Relaxed structures: amorphous Hf54Al35Ba11 oxide

A learned potential made each cell by melting and quenching, and DFT then relaxed it at 0 K.

A cell of the glass, with its volume free (Al12Ba4Hf20O62), relaxed in r2SCAN+rVV10:
98
Lattice="10.7312 0 0 0 10.7312 0 0 0 10.7312" pbc="T T T"
Ba 7.649 0.159 0.078
Al 5.35 3.251 0.396
Al 9.564 3.864 0.449
Hf 2.988 6.599 0.4
O 9.732 8.509 0.545
Al 6.464 6.181 0.736
Hf 0.805 9.346 0.923
Hf 3.12 1.075 1.003
O 6.416 2.109 1.13
O 3.769 3.031 1.056
O 9.115 2.317 1.245
O 1.309 2.53 1.243
O 1.997 5.034 1.384
O 4.776 6.349 1.394
Al 10.615 1.361 1.563
O 2.245 8.005 1.905
O 9.905 4.723 1.993
O 7.568 6.875 2.004
O 1.596 0.203 2.103
O 7.105 4.42 2.344
Hf 8.725 8.556 2.29
O 4.303 0.326 2.423
O 10.068 10.275 2.426
O 7.341 9.97 2.642
Hf 7.562 2.507 2.783
Hf 0.986 3.858 2.869
Ba 5.089 8.539 2.881
O 0.139 1.975 3.313
O 10.13 7.411 3.28
Hf 8.443 5.511 3.4
Ba 4.654 4.669 3.563
Al 0.569 0.212 3.659
Hf 1.576 7.459 3.704
Al 4.913 0.913 3.947
O 5.921 2.293 3.899
O 8.601 1.136 4.044
O 2.599 3.169 3.971
O 1.104 5.513 4.034
O 1.078 9.349 4.154
O 8.697 3.636 4.276
O 8.013 8.211 4.329
O 3.442 7.016 4.435
O 6.781 5.63 4.739
Hf 7.838 10.223 4.823
O 5.736 10.256 4.929
Al 9.628 7.78 5.031
O 3.672 0.989 5.186
O 9.345 6.033 5.412
O 0.726 0.79 5.467
Hf 9.464 2.295 5.649
O 0.503 3.475 5.626
O 3.062 9.305 5.632
Hf 2.215 2.269 5.655
O 0.681 7.494 5.726
O 9.658 9.401 5.745
Hf 0.663 5.426 6.127
Al 4.382 10.359 6.234
Hf 1.037 9.577 6.33
O 8.102 0.842 6.421
Hf 3.441 7.446 6.448
Hf 7.597 5.355 6.479
O 2.627 5.527 6.734
O 8.748 3.716 6.972
O 3.356 3.023 7.164
O 5.317 0.793 7.265
O 4.882 6.521 7.525
O 7.587 7.042 7.509
O 4.552 9.033 7.552
O 6.225 4.387 7.671
O 2.017 8.174 7.688
O 2.51 0.262 7.76
Al 7.015 0.652 7.761
O 10.543 2.218 7.877
O 10.588 5.379 7.899
Hf 4.134 4.692 8.062
O 0.132 9.994 8.134
Al 9.969 3.826 8.49
O 7.107 9.748 8.462
Hf 3.999 1.51 8.608
Hf 6.136 7.977 8.57
Ba 9.801 7.665 8.88
Hf 0.73 0.906 9.038
O 7.284 1.877 8.954
Al 6.958 3.608 9.113
Hf 2.99 9.156 9.142
O 4.967 3.096 9.352
O 2.345 2.176 9.701
O 8.604 4.141 9.67
O 3.02 5.029 9.733
O 4.238 7.831 9.914
O 4.363 0.281 10.142
O 0.258 3.85 10.094
O 1.613 7.929 10.248
O 6.899 7.426 10.284
O 2.035 10.408 10.437
O 6.272 4.663 10.558
O 10.462 0.459 10.728
Al 2.001 3.717 10.719

A cell of the glass, with its volume free (Al14Ba4Hf20O65), relaxed in r2SCAN+rVV10:
103
Lattice="11.1397 0 0 0 11.1397 0 0 0 11.1397" pbc="T T T"
O 8.51 3.387 0.026
Ba 1.127 4.443 0.005
Hf 3.902 6.896 0.002
O 3.287 9.072 0.012
O 0.844 10.683 0.009
O 7.774 9.445 0.345
Hf 1.133 8.736 0.498
O 2.844 0.873 0.708
O 7.771 6.185 0.749
O 2.243 6.864 1.183
Hf 6.63 7.883 1.16
Al 1.183 0.693 1.252
O 0.17 2.151 1.293
Hf 6.996 11.076 1.323
Hf 9.731 7.124 1.52
O 8.93 0.825 1.584
O 5.071 6.765 1.604
Hf 4.01 10.495 1.552
Ba 5.769 4.263 1.947
O 5.479 1.15 1.97
O 5.721 9.469 2.08
O 0.248 8.074 2.216
O 10.307 5.454 2.348
O 2.43 9.378 2.337
O 8.236 7.872 2.673
O 1.072 0.543 2.976
Hf 2.186 7.457 3.107
Al 0.567 2.31 3.23
O 1.379 3.915 3.274
O 3.447 5.59 3.403
O 7.267 11.137 3.394
Hf 8.852 1.329 3.574
O 3.964 11.082 3.711
O 10.149 2.876 3.759
Al 0.013 4.997 3.792
O 4.515 2.9 3.919
Hf 5.715 1.214 3.998
O 6.316 6.161 4.103
Al 2.285 0.239 4.228
O 7.319 2.447 4.293
O 0.866 6.592 4.303
O 3.817 7.961 4.389
Hf 3.034 3.931 4.54
Al 4.636 6.389 4.464
Hf 7.701 7.545 4.638
O 9.771 0.245 4.837
O 1.796 1.902 4.783
O 9.514 8.575 5.323
O 10.643 5.032 5.463
O 6.341 8.619 5.498
Hf 4.51 9.562 5.471
O 2.466 10.391 5.643
O 5.666 0.167 5.831
O 4.134 5.379 5.84
Hf 10.659 6.978 6.033
Al 9.544 10.17 6.024
O 8.493 6.4 6.053
Ba 8.725 3.783 6.214
Al 1.448 2.186 6.528
O 2.737 3.358 6.521
O 1.236 8.223 6.534
O 10.891 2.432 6.775
Al 1.492 10.002 7.079
O 10.883 10.344 7.148
O 8.39 10.873 7.221
Al 6.661 0.12 7.291
O 4.374 9.014 7.294
Al 3.539 4.679 7.357
O 1.551 0.829 7.694
Ba 6.391 6.842 7.969
O 10.855 6.792 8.006
Hf 10.449 1.017 8.107
O 2.191 5.456 8.072
O 6.33 1.584 8.209
Hf 1.86 7.359 8.265
O 4.867 4.336 8.419
O 2.187 9.604 8.693
O 6.336 10.157 8.701
O 8.984 2.293 8.753
O 8.704 8.024 8.996
O 4.028 0.335 9.117
O 3.729 7.345 9.132
O 7.609 4.889 9.218
Hf 4.334 9.393 9.323
Hf 7.243 2.933 9.435
Al 10.289 7.32 9.624
Hf 8.194 9.8 9.581
Hf 2.18 0.838 9.705
O 2.71 2.734 9.699
Al 5.608 0.84 9.838
O 0.21 1.8 9.804
O 9.686 11.058 9.772
Al 4.185 3.632 9.872
O 1.04 7.395 10.073
O 5.468 2.589 10.482
O 5.694 7.958 10.463
O 7.429 0.961 10.576
Al 8.506 5.117 10.718
O 10.055 5.871 10.673
Hf 9.619 1.621 10.98
O 3.887 4.891 11.049
O 10.238 8.41 11.107
O 5.318 10.726 11.067

A cell of the glass, with its volume free (Al12Ba4Hf20O62), relaxed in r2SCAN+rVV10:
98
Lattice="10.801 0 0 0 10.801 0 0 0 10.801" pbc="T T T"
O 3.957 1.548 0.047
O 1.57 0.317 0.371
O 3.811 7.371 0.414
O 1.99 5.57 0.466
Al 10.335 7.938 0.642
O 4.045 4.194 0.731
O 5.877 9.651 0.668
Al 4.971 0.392 0.944
Al 2.338 3.854 0.937
O 6.26 1.568 0.967
O 6.955 4.014 1.119
O 1.167 8.205 1.13
O 9.325 2.439 1.309
O 6.684 7.231 1.346
Al 2.352 7.045 1.445
O 8.185 10.78 1.903
O 9.289 8.361 2.008
O 1.78 2.68 2.085
Hf 7.235 9.009 2.228
Hf 2 0.739 2.293
Hf 7.674 2.18 2.259
O 3.958 0.119 2.373
Hf 7.059 5.466 2.519
O 9.109 5.762 2.675
O 2.499 6.511 3.042
O 0.312 0.028 3.225
Al 9.369 10.664 3.232
Ba 10.544 3.752 3.539
O 5.233 5.04 3.516
O 5.867 9.503 3.642
O 7.491 3.754 3.69
O 8.998 1.5 3.786
O 7.359 7.196 3.813
Hf 9.445 7.388 3.876
O 4.026 2.37 4.022
O 6.411 1.461 4.121
O 8.535 9.357 4.176
Hf 4.624 0.304 4.453
O 2.497 0.401 4.466
Hf 3.455 5.689 4.489
O 0.31 8.439 4.525
O 2.032 4.204 4.623
Hf 5.656 3.36 4.669
Al 6.167 8.125 4.683
O 4.745 7.222 4.897
O 10.208 5.958 5.394
Hf 0.792 10.532 5.371
Hf 8.134 1.701 5.581
Hf 2.709 2.671 5.683
O 9.494 3.261 5.876
O 4.275 4.229 5.93
O 9.63 0.176 5.963
O 0.93 1.728 6.114
O 4.46 9.668 6.053
O 4.363 1.434 6.29
O 2.743 6.742 6.252
Hf 0.78 7.447 6.252
O 6.639 8.221 6.349
O 6.763 3.067 6.384
O 6.874 0.277 6.472
Hf 8.201 9.528 6.571
Al 9.528 4.861 6.679
O 9.633 8.099 6.77
O 1.397 9.287 6.79
Hf 4.577 7.72 6.876
Al 10.447 2.281 7.357
O 2.341 3.86 7.439
O 5.414 5.93 7.483
Hf 4.984 0.11 7.692
Al 4.048 4.667 7.682
O 8.413 5.693 7.749
O 8.697 1.904 7.831
Al 7.055 2.518 8.039
O 10.556 4.045 7.951
O 0.498 6.702 8.177
O 3.189 0.272 8.516
O 8.197 9.426 8.489
Al 6.776 5.638 8.624
O 0.413 1.399 8.72
O 4.861 8.791 8.659
Hf 1.365 4.935 8.809
O 3.165 5.881 8.85
Hf 9.247 7.603 8.774
O 6.093 1.347 8.933
O 4.418 3.455 8.873
O 7.016 3.88 9.15
O 7.341 7.196 9.396
Ba 2.005 8.882 9.433
Hf 2.165 1.498 9.676
O 10.234 8.957 9.997
Ba 9.145 0.422 10.097
O 5.522 5.79 10.074
O 1.554 3.406 10.202
Hf 5.725 7.847 10.404
Hf 5.476 3.103 10.507
Ba 9.242 4.206 10.451
Al 3.83 5.683 10.513
O 9.886 6.53 10.497

A cell of the glass, with its volume free (Al14Ba4Hf20O65), relaxed in r2SCAN+rVV10:
103
Lattice="10.9017 0 0 0 10.9017 0 0 0 10.9017" pbc="T T T"
Al 7.928 2.809 0.04
O 8.362 1.15 0.204
Hf 10.803 5.112 0.415
O 10.624 9.52 0.37
O 10.133 7.026 0.585
O 9.375 3.674 0.66
O 5.883 7.807 0.691
O 2.781 10.677 0.748
O 6.432 3.149 0.891
O 3.12 7.407 0.953
O 7.932 9.564 1.127
O 4.096 5.023 1.263
O 1.557 5.357 1.532
Hf 9.613 8.459 1.972
Hf 8.428 0.712 2.094
Hf 4.737 6.842 2.117
O 6.463 5.477 2.186
O 10.48 1.651 2.288
O 4.438 9.213 2.297
Al 9.709 3.249 2.397
Al 2.956 10.16 2.484
O 6.559 0.364 2.601
O 10.206 4.878 2.707
O 7.991 7.636 2.713
O 1.189 9.926 2.747
Hf 6.521 9.267 2.81
O 8.13 2.664 2.909
O 4.204 3.053 2.858
Hf 2.665 4.509 2.914
Hf 6.221 3.492 2.962
O 9.257 10.118 3.207
O 1.572 2.967 3.584
O 3.689 6.043 3.64
Al 7.117 6.33 3.626
O 10.613 7.643 3.604
O 2.969 0.467 3.754
O 5.769 7.549 3.791
Hf 0.745 1.01 3.898
Al 0.828 8.883 4.137
O 6.16 4.865 4.516
Hf 10.261 5.763 4.572
Hf 3.812 2.05 4.672
O 5.863 2.188 4.717
O 7.08 9.612 4.745
O 9.84 1.392 4.769
O 1.478 5.455 4.798
O 2.297 8.32 4.758
O 8.309 5.952 4.874
O 0.211 10.168 5.167
Hf 8.953 10.451 5.282
O 10.458 3.857 5.407
Hf 3.164 6.709 5.44
Al 1.365 3.649 5.509
O 3.257 3.849 5.473
O 1.568 1.794 5.684
Al 6.062 8.867 6.031
Al 9.385 2.517 6.059
O 4.376 8.348 6.238
Hf 6.636 5.302 6.394
O 8.212 1.028 6.497
O 7.998 3.549 6.548
O 10.264 6.543 6.544
O 4.236 1.585 6.583
O 6.886 7.421 6.621
Hf 6.329 1.841 6.781
O 9.104 9.307 6.839
O 4.552 5.946 6.932
Ba 2.261 10.435 6.957
O 6.177 10.28 7.089
O 5.676 3.71 7.306
O 1.566 4.24 7.414
O 2.28 7.124 7.373
Hf 3.678 3.551 7.557
Hf 8.667 7.575 7.71
O 10.059 2.528 7.764
Al 4.006 7.554 7.867
O 8.013 5.616 8.025
Hf 0.642 6.113 7.978
Al 8.868 4.001 8.2
O 2.665 2.101 8.568
O 4.037 9.346 8.594
Al 5.417 10.503 8.62
O 5.753 1.312 8.723
O 10.425 7.77 8.764
Ba 9.043 0.125 8.92
Hf 0.849 2.761 8.97
O 10.341 4.7 9.108
O 7.781 3.291 9.329
O 7.729 8.383 9.325
O 3.962 4.345 9.42
O 4.086 7.039 9.575
O 0.569 0.922 9.826
O 1.181 6.432 10.005
O 1.791 9.068 9.965
Ba 6.347 5.426 10.165
Al 0.309 8.03 10.311
O 5.618 10.06 10.354
O 1.469 3.855 10.528
Hf 2.907 5.56 10.658
Hf 3.802 8.866 10.66
Al 6.923 8.929 10.738
Al 1.152 10.516 10.837
Ba 4.307 2.017 10.882

A cell of the glass, with its volume free (Al12Ba4Hf20O62), relaxed in r2SCAN+rVV10:
98
Lattice="10.9538 0 0 0 10.9538 0 0 0 10.9538" pbc="T T T"
O 5.525 7.581 0.139
O 5.766 4.501 0.219
Hf 4.321 0.664 0.841
O 6.385 0.205 0.926
O 10.147 1.613 0.997
Al 4.111 4.176 1.015
O 9.715 8.773 0.999
O 4.203 9.586 0.977
Hf 1.183 1.705 1.237
O 8.903 3.988 1.231
O 0.721 10.633 1.21
Al 9.89 10.649 1.188
O 4.962 2.515 1.371
Hf 7.013 3.391 1.424
O 1.257 5.418 1.356
O 3.944 5.88 1.498
Ba 9.681 6.297 1.893
Hf 4.59 7.7 1.979
O 2.545 7.941 2.091
O 2.82 0.735 2.232
Hf 2.006 9.76 2.51
O 3.321 3.75 2.646
O 8.831 10.913 2.552
O 6.892 4.946 2.744
Hf 6.917 10.79 2.845
O 6.837 2.084 3.009
O 0.792 2.492 3.046
Hf 2.363 5.744 3.035
O 6.334 8.727 2.969
O 5.034 0.39 3.583
Hf 4.715 2.522 3.569
O 0.452 9.579 3.783
Ba 9.277 2.335 3.863
O 0.697 6.674 3.909
O 3.977 6.881 3.861
O 9.046 7.755 4.202
Al 10.746 8.076 4.383
O 2.801 9.823 4.402
Al 6.687 4.968 4.483
Hf 1.612 2.647 4.799
O 5.339 3.886 4.79
O 2.211 4.55 4.822
O 7.436 10.454 4.83
Hf 7.276 8.34 4.851
O 3.467 1.813 5.079
O 6.238 6.571 5.24
O 8.061 4.298 5.32
Al 4.562 7.359 5.421
Hf 4.311 10.741 5.384
Al 1.356 10.048 5.478
O 0.751 0.751 5.588
O 5.267 8.965 5.582
O 0.114 3.147 6.043
O 0.23 8.631 6.097
O 8.7 1.743 6.362
O 5.692 0.583 6.723
Ba 0.837 5.773 6.664
O 3.428 7.06 6.705
O 8.137 8.84 6.7
Hf 7.82 0.004 6.764
O 2.739 10.372 6.829
Ba 4.042 4.386 6.972
Hf 8.326 3.862 7.249
Al 9.834 8.847 7.242
Hf 10.685 1.534 7.26
O 9.42 5.565 7.38
O 9.8 10.595 7.493
O 6.354 3.332 7.611
O 3.664 1.943 8.327
Hf 5.69 1.691 8.36
O 1.752 4.029 8.441
O 9.641 2.777 8.534
Al 3.559 7.346 8.457
O 7.362 0.657 8.642
O 1.248 1.111 8.562
Hf 2.975 0.008 8.727
O 4.994 6.317 8.674
O 9.866 7.88 8.714
O 7.781 4.874 9.076
Al 9.209 6.043 9.072
O 3.849 8.995 9.108
O 2.136 6.694 9.24
Al 2.213 2.617 9.423
O 4.877 0.206 9.787
Hf 6.327 5.98 10.035
O 6.936 9.487 9.999
O 10.377 5.171 10.096
Hf 8.811 8.771 10.238
Hf 1.481 5.151 10.287
Al 5.2 9.218 10.336
Al 7.458 0.405 10.421
O 8.17 6.873 10.429
O 9.112 10.776 10.528
O 2.663 1.152 10.635
O 0.788 2.993 10.63
Hf 9.642 3.069 10.565
O 3.128 3.848 10.565
O 7.646 2.217 10.709

A cell of the glass, with its volume free (Al14Ba4Hf20O65), relaxed in r2SCAN+rVV10:
103
Lattice="10.99 0 0 0 10.99 0 0 0 10.99" pbc="T T T"
O 6.559 0.649 0.149
O 10.01 1.295 0.231
O 5.932 6.058 0.234
Hf 5.082 2.14 0.339
Al 3.418 8.278 0.269
Al 8.451 2.547 0.531
O 2.97 6.397 0.484
O 0.475 5.903 0.718
O 1.647 0.769 0.858
O 6.868 3.245 0.908
O 9.657 3.779 0.89
O 4.515 3.98 0.963
O 5.055 8.587 1.022
Hf 7.208 7.482 1.117
O 7.442 9.503 1.087
Al 5.768 10.267 1.133
Hf 0.446 2.51 1.241
O 4.374 0.47 1.317
O 2.113 3.674 1.329
Hf 9.003 10.728 1.259
Al 6.118 4.737 1.437
O 10.656 9.64 1.475
O 2.154 8.509 1.56
O 9.201 7.379 1.667
Al 1.661 6.758 1.838
O 7.651 5.538 2.05
O 8.342 1.541 2.092
Hf 9.826 5.386 2.186
Hf 1.459 10.393 2.402
Hf 3.532 4.263 2.744
O 0.382 1.178 2.912
O 5.151 2.282 2.941
O 0.104 3.8 2.959
O 5.345 5.202 3.04
O 6.011 10.627 2.988
O 2.686 6.005 3.133
O 0.271 6.797 3.051
Al 4.452 0.585 3.166
O 6.746 7.804 3.227
Hf 10.116 8.495 3.199
O 8.89 10.211 3.23
O 3.127 10.466 3.411
Hf 7.065 1.97 3.581
Ba 4.207 8.064 3.788
O 0.708 9.341 4.029
O 9.269 5.36 4.15
Hf 7.03 5.86 4.163
Hf 7.272 9.532 4.25
O 7.304 3.747 4.328
Hf 0.334 2.476 4.431
O 2.591 3.43 4.398
O 8.825 8.135 4.792
O 4.413 0.94 5.01
O 9.431 2.132 5.015
O 7.215 0.635 5.119
Ba 1.09 6.094 5.391
O 5.616 6.546 5.492
O 1.439 1.239 5.607
O 5.93 9.423 5.683
Hf 8.927 4.137 5.833
Hf 3.086 2.233 5.909
O 0.028 3.896 6.068
O 7.838 5.743 6.127
Al 9.331 8.396 6.47
O 9.463 10.163 6.462
Hf 5.452 0.17 6.59
Hf 8.74 0.974 6.597
O 7.587 2.83 6.773
Ba 1.285 10.002 6.798
Al 6.571 6.644 6.998
O 10.866 7.78 6.975
O 4.588 2.021 7.276
O 7.961 7.954 7.471
O 3.979 10.144 7.513
O 2.265 3.023 7.631
O 7.131 0.511 7.79
O 10.166 1.608 8.006
O 9.273 4.297 8.041
Hf 0.247 3.555 8.208
O 6.303 5.301 8.278
O 5.623 7.628 8.254
Hf 7.355 3.554 8.55
Al 3.871 2.872 8.694
O 0.858 5.346 8.877
Al 7.115 8.421 8.922
Al 4.441 9.221 8.935
O 3.541 4.6 9.287
O 0.914 10.946 9.326
O 6.141 9.814 9.38
Al 10.303 0.653 9.54
O 5.583 2.951 9.459
O 3.663 7.687 9.53
Al 7.315 0.322 9.562
Hf 4.872 6.06 9.56
Ba 10.401 7.472 9.721
O 8.111 2.139 9.781
O 8.919 10.496 9.83
O 3.451 1.728 9.99
O 0.766 3.076 10.151
O 7.885 7.568 10.2
Al 2.361 0.352 10.3
O 3.363 9.891 10.289
Hf 1.886 4.844 10.566
